Relaxed point defects in SiGa2Ni3 (P-3m1)

Each is one defect in a periodic cell, named by the atoms that it adds and removes. Nearby atoms may have rearranged, and its site needn't be the most stable one. Unless it was free, the lattice is the bulk crystal's, which may come from another functional.

One interstitial H atom (Ga16HNi24Si8), relaxed in r2SCAN with the lattice free:
49
Lattice="-4.0143 -6.9527 0 0.0021 -0.0002 -10.0349 12.048 6.9509 -10.0377" pbc="T T T"
Ni 8.042 0.021 -17.864
Ni 10.045 3.496 -17.904
Ga 6.096 1.141 -16.779
Ga 8.123 4.606 -16.785
Ni 6.057 -1.13 -15.747
Ni 8.044 2.309 -15.748
Si 4.046 0.009 -15.026
Si 6.052 3.482 -15.021
Si 8.027 0.026 -14.898
Ni 6.026 1.182 -14.316
Ni 8.084 4.628 -14.326
Ga -0.003 -4.607 -13.34
Ga 2.008 -1.135 -13.334
Ga 8.064 2.312 -13.317
Ga 10.08 5.804 -13.316
Ni 2.022 -3.462 -12.631
Ni 4.03 0.019 -12.64
Ni 10.047 3.495 -12.542
Ga 0.04 -2.333 -11.759
Ga 4.026 -2.297 -11.796
Ga 2.063 1.169 -11.76
Ga 6.024 1.181 -11.783
Ni 2.058 -1.163 -10.777
Ni 8.063 2.318 -10.781
Ni 10.077 5.801 -10.78
Ni 4.07 2.31 -10.732
Si 4.053 0.002 -10.057
Si 6.061 3.48 -10.057
Ni 6.071 1.155 -9.364
Ni 8.095 4.624 -9.389
Ni 0.065 -2.322 -9.299
Ni 2.066 1.143 -9.301
Ga 2.115 -1.197 -8.347
Ga 5.98 -1.108 -8.328
Ga 4.102 2.293 -8.304
Ga 7.983 2.368 -8.329
Ni 1.996 -3.433 -7.324
Ni 3.994 0.023 -7.331
Ga -2.007 -5.659 -6.787
Ga -0.097 -2.347 -6.787
H 0.915 -0.503 -6.615
Ni 2.088 -1.181 -5.726
Ni 4.067 2.312 -5.737
Si -1.984 -3.465 -5.002
Ni -1.99 -5.783 -4.356
Ni 0.019 -2.301 -4.356
Ni -3.996 -6.939 -2.392
Si -1.96 -3.48 -0.113
Si 0.05 -0.004 -0.068
